Relaxed structures: C2/m HgCdO2(11-1) on Fm-3m SrF2(110)

4 cells of HgCdO2(11-1) on 4 of SrF2(110), with [1-10] along [1-1-2]; the film is strained by +3.1% and −0.7% in the plane and −1.8% along its normal. The learned potential PET-MAD placed the film on the substrate, for up to three pairs of terminations. DFT then relaxed up to 6 Å on each side of the interface, with the rest of the substrate held and the rest of the film rigid, and the same atoms of each slab alone.

The interface (32 Cd, 72 F, 32 Hg, 64 O and 36 Sr atoms), relaxed in r2SCAN+rVV10:
236
Lattice="4.0827 5.7739 0 -12.2482 5.7739 0 0 0 51.84" pbc="T T F"
F -2.04 1.354 6.618
F -6.123 4.419 6.61
F -2.04 4.419 6.61
F 2.042 4.419 6.61
F -10.206 7.128 6.618
F -6.123 7.128 6.618
F -2.04 7.128 6.618
F -6.123 10.193 6.61
Sr 0 0 6.746
Sr -8.166 5.774 6.746
Sr -4.083 5.774 6.746
Sr 0 5.774 6.746
Sr -6.125 2.887 8.57
Sr -2.042 2.887 8.57
Sr 2.04 2.887 8.57
Sr -6.125 8.661 8.57
F 0.001 1.447 8.658
F -8.165 4.326 8.656
F -4.082 4.326 8.656
F 0.001 4.326 8.656
F -8.165 7.221 8.658
F -4.082 7.221 8.658
F 0.001 7.221 8.658
F -8.165 10.1 8.656
Sr -0.001 0 10.694
F -2.041 1.446 10.66
F -6.123 4.326 10.659
F -2.041 4.326 10.659
F 2.042 4.326 10.659
Sr -8.166 5.774 10.694
Sr -4.083 5.774 10.694
Sr -0.001 5.774 10.694
F -10.206 7.22 10.66
F -6.124 7.22 10.66
F -2.041 7.22 10.66
F -6.123 10.1 10.659
F 0 1.444 12.715
Sr -6.124 2.887 12.715
Sr -2.041 2.887 12.715
Sr 2.041 2.887 12.715
F -8.165 4.33 12.715
F -4.083 4.33 12.715
F 0 4.33 12.715
F -8.165 7.217 12.715
F -4.083 7.217 12.715
F 0 7.217 12.715
Sr -6.124 8.661 12.715
F -8.165 10.104 12.715
Sr 0 0 14.757
F -2.041 1.444 14.757
F -6.124 4.33 14.757
F -2.041 4.33 14.757
F 2.041 4.33 14.757
Sr -8.165 5.774 14.757
Sr -4.083 5.774 14.757
Sr 0 5.774 14.757
F -10.207 7.217 14.757
F -6.124 7.217 14.757
F -2.041 7.217 14.757
F -6.124 10.104 14.757
F 0 1.444 16.798
Sr -6.124 2.887 16.798
Sr -2.041 2.887 16.798
Sr 2.041 2.887 16.798
F -8.165 4.33 16.798
F -4.083 4.33 16.798
F 0 4.33 16.798
F -8.165 7.217 16.798
F -4.083 7.217 16.798
F 0 7.217 16.798
Sr -6.124 8.661 16.798
F -8.165 10.104 16.798
F -2.042 1.439 18.836
F -6.124 4.319 18.844
F 2.043 4.332 18.845
Sr -12.241 5.779 18.807
Sr -8.158 5.774 18.818
Sr -4.095 5.765 18.837
Sr -0.005 5.767 18.812
F -2.059 7.203 18.835
F -6.123 10.103 18.844
F -2.053 4.322 18.855
F -10.187 7.223 18.854
F -6.121 7.225 18.851
F 0.009 1.498 20.81
F -8.189 4.328 20.827
F 0.014 7.19 20.826
F -8.155 10.099 20.831
Sr -2.073 2.874 20.933
F -4.101 4.303 20.892
F -0.006 4.292 20.852
F -8.118 7.238 20.874
F -4.127 7.186 20.897
Sr -2.064 8.617 20.916
Sr -10.178 8.675 20.928
Sr -6.103 8.673 20.953
Sr -0.006 0.07 22.728
F -6.28 4.324 22.848
Sr 0.013 5.689 22.769
Sr -8.156 5.795 22.788
F -1.967 7.023 22.765
F -2.09 1.356 22.884
Sr -4.094 5.709 22.87
F -10.169 7.2 22.916
F -6.134 10.208 22.915
F -2.067 4.298 23.029
F 2.076 4.409 22.956
F -6.044 7.194 23.092
O -0.023 0.381 25.202
O -5.028 4.751 25.239
O -3.336 7.473 25.248
O -7.603 6.151 25.379
Hg -3.651 3.359 25.511
Cd -7.141 3.89 25.503
Hg -1.806 6.254 25.504
Cd -5.521 7.033 25.514
Hg -8.963 7.608 25.541
O -0.246 5.001 25.619
Cd 1.973 5.492 25.643
Hg -6.759 10.587 25.587
Cd -0.154 2.652 25.655
O -2.277 1.996 25.936
O 1.97 3.25 25.86
O -5.362 9.245 25.949
O -7.194 3.973 27.799
O -5.306 6.822 27.788
O -0.106 2.555 27.945
O 1.96 5.443 27.921
Cd -2.274 1.93 28.248
Cd -0.212 4.811 28.208
Hg -3.869 5.518 28.196
Cd -7.412 6.197 28.225
Cd -5.315 9.089 28.223
Hg -10.947 6.986 28.311
Hg -1.743 8.406 28.279
Hg -8.933 9.815 28.293
O -2.421 4.237 28.657
O -9.558 5.615 28.68
O -0.372 7.053 28.703
O -7.536 8.458 28.68
O -1.989 1.748 30.456
O 0.052 4.635 30.456
O -7.093 6.079 30.456
O -5.051 8.966 30.456
Hg -0.657 0.365 30.999
Hg 1.384 3.252 30.999
Cd -2.187 3.974 30.999
Hg -5.761 4.695 30.999
Cd -9.332 5.418 30.999
Cd -0.146 6.861 30.999
Hg -3.72 7.582 30.999
Cd -7.29 8.305 30.999
O -4.428 3.312 31.541
O -2.387 6.199 31.541
O -9.532 7.643 31.541
O -7.49 10.53 31.541
O -1.758 3.805 33.237
O -8.903 5.248 33.237
O 0.284 6.692 33.237
O -6.861 8.135 33.237
Hg -0.426 2.421 33.781
Cd -3.997 3.144 33.781
Hg -7.571 3.864 33.781
Hg 1.615 5.308 33.781
Cd -1.956 6.03 33.781
Hg -5.53 6.751 33.781
Cd -9.101 7.474 33.781
Cd -7.059 10.361 33.781
O -4.197 5.368 34.323
O -11.342 6.812 34.323
O -2.156 8.255 34.323
O -9.301 9.699 34.323
O -3.568 2.974 36.02
O -1.527 5.861 36.02
O -8.671 7.304 36.02
O -6.63 10.191 36.02
Hg -2.236 1.59 36.563
Hg -0.195 4.477 36.563
Cd -3.766 5.2 36.563
Hg -7.34 5.921 36.563
Cd -10.911 6.643 36.563
Cd -1.725 8.087 36.563
Hg -5.299 8.808 36.563
Cd -8.87 9.53 36.563
O 1.137 3.094 37.105
O -6.008 4.538 37.105
O 3.179 5.981 37.105
O -3.966 7.425 37.105
O -3.337 5.03 38.801
O -10.482 6.474 38.801
O -1.295 7.917 38.801
O -8.44 9.361 38.801
Cd 1.569 2.926 39.345
Hg -2.005 3.647 39.345
Cd -5.576 4.369 39.345
Hg -9.15 5.09 39.345
Cd 3.61 5.813 39.345
Hg 0.036 6.534 39.345
Cd -3.535 7.256 39.345
Hg -7.109 7.977 39.345
O -0.673 2.264 39.887
O -7.818 3.707 39.887
O 1.369 5.151 39.887
O -5.776 6.594 39.887
O 1.8 2.734 41.642
O -5.345 4.177 41.642
O 3.841 5.621 41.642
O -3.303 7.064 41.642
Cd -0.384 2.113 42.139
Hg -3.957 2.842 42.056
Cd -7.529 3.557 42.139
Cd 1.657 5 42.139
Hg -1.916 5.729 42.056
Cd -5.488 6.444 42.139
Hg -9.06 7.173 42.056
Hg -7.019 10.06 42.056
O -2.576 1.499 42.473
O -0.535 4.386 42.473
O -7.679 5.83 42.473
O -5.638 8.716 42.473
O -0.259 1.964 44.494
O 1.783 4.85 44.494
O -5.362 6.294 44.494
O -3.321 9.181 44.494
Cd -2.461 1.417 44.743
Cd -0.42 4.304 44.743
Cd -7.564 5.747 44.743
Cd -5.523 8.634 44.743
Hg -3.926 4.965 44.87
Hg -11.071 6.408 44.87
Hg -1.885 7.852 44.87
Hg -9.03 9.295 44.87
O -2.492 3.643 45.165
O -9.636 5.086 45.165
O -0.45 6.53 45.165
O -7.595 7.973 45.165

The strained slab of C2/m HgCdO2(11-1) alone (32 Cd, 32 Hg and 64 O atoms), relaxed in r2SCAN+rVV10:
128
Lattice="4.0827 5.7739 0 -12.2482 5.7739 0 0 0 33.6" pbc="T T F"
O -0.169 0.365 6.813
O 1.872 3.252 6.814
O -5.272 4.696 6.813
O -3.231 7.583 6.813
Hg -3.839 3.375 7.119
Hg -1.797 6.262 7.119
Hg -8.942 7.706 7.119
Hg -6.901 10.593 7.119
Cd -0.204 2.592 7.227
Cd -7.348 4.036 7.227
Cd 1.838 5.479 7.227
Cd -5.307 6.923 7.227
O -2.405 2.038 7.477
O -0.363 4.925 7.477
O -7.508 6.369 7.477
O -5.467 9.255 7.477
O -0.095 2.514 9.497
O -7.24 3.958 9.497
O 1.946 5.401 9.497
O -5.199 6.845 9.497
Cd -2.284 1.895 9.838
Cd -0.243 4.782 9.838
Cd -7.387 6.226 9.838
Cd -5.346 9.113 9.838
Hg -3.813 5.5 9.916
Hg -10.958 6.943 9.916
Hg -1.772 8.387 9.916
Hg -8.917 9.83 9.915
O -2.423 4.157 10.325
O -9.567 5.601 10.325
O -0.381 7.044 10.325
O -7.526 8.488 10.325
O -1.997 1.739 12.081
O 0.045 4.626 12.081
O -7.1 6.07 12.081
O -5.059 8.957 12.081
Hg -0.665 0.356 12.625
Hg 1.376 3.243 12.625
Cd -2.195 3.965 12.624
Hg -5.768 4.686 12.625
Cd -9.339 5.409 12.624
Cd -0.153 6.852 12.624
Hg -3.727 7.573 12.625
Cd -7.298 8.296 12.624
O -4.436 3.303 13.166
O -2.395 6.19 13.166
O -9.539 7.634 13.166
O -7.498 10.521 13.166
O -1.765 3.796 14.863
O -8.91 5.239 14.863
O 0.276 6.683 14.863
O -6.869 8.126 14.863
Hg -0.434 2.412 15.407
Cd -4.005 3.135 15.406
Hg -7.579 3.855 15.407
Hg 1.608 5.299 15.407
Cd -1.963 6.022 15.406
Hg -5.537 6.742 15.407
Cd -9.108 7.465 15.406
Cd -7.067 10.352 15.406
O -4.205 5.359 15.948
O -11.35 6.803 15.948
O -2.163 8.246 15.948
O -9.308 9.69 15.948
O -3.576 2.965 17.645
O -1.534 5.852 17.645
O -8.679 7.295 17.645
O -6.638 10.182 17.645
Hg -2.244 1.581 18.189
Hg -0.203 4.468 18.189
Cd -3.774 5.191 18.188
Hg -7.347 5.912 18.189
Cd -10.918 6.634 18.188
Cd -1.732 8.078 18.188
Hg -5.306 8.799 18.189
Cd -8.877 9.521 18.188
O 1.13 3.085 18.73
O -6.015 4.529 18.73
O 3.171 5.972 18.73
O -3.974 7.416 18.73
O -3.344 5.021 20.427
O -10.489 6.465 20.427
O -1.303 7.908 20.427
O -8.448 9.352 20.427
Cd 1.561 2.917 20.97
Hg -2.013 3.638 20.971
Cd -5.584 4.36 20.97
Hg -9.158 5.081 20.971
Cd 3.602 5.804 20.97
Hg 0.028 6.525 20.971
Cd -3.542 7.247 20.97
Hg -7.116 7.968 20.971
O -0.68 2.255 21.512
O -7.825 3.698 21.512
O 1.361 5.142 21.512
O -5.784 6.585 21.512
O 1.793 2.725 23.267
O -5.352 4.168 23.267
O 3.834 5.612 23.267
O -3.311 7.055 23.267
Hg -3.965 2.833 23.682
Hg -1.923 5.72 23.682
Hg -9.068 7.164 23.682
Hg -7.026 10.051 23.682
Cd -0.392 2.104 23.765
Cd 1.65 4.991 23.765
Cd -5.495 6.435 23.765
Cd -3.454 9.322 23.765
O -2.584 1.49 24.098
O -0.542 4.377 24.098
O -7.687 5.821 24.098
O -5.646 8.708 24.098
O -0.266 1.954 26.12
O 1.775 4.841 26.12
O -5.37 6.285 26.12
O -3.328 9.172 26.12
Cd -2.468 1.408 26.368
Cd -0.427 4.295 26.368
Cd -7.572 5.738 26.368
Cd -5.53 8.625 26.368
Hg -3.934 4.956 26.495
Hg -11.078 6.399 26.495
Hg -1.892 7.843 26.495
Hg -9.037 9.286 26.495
O -2.499 3.634 26.79
O -9.644 5.077 26.79
O -0.458 6.521 26.79
O -7.603 7.964 26.79
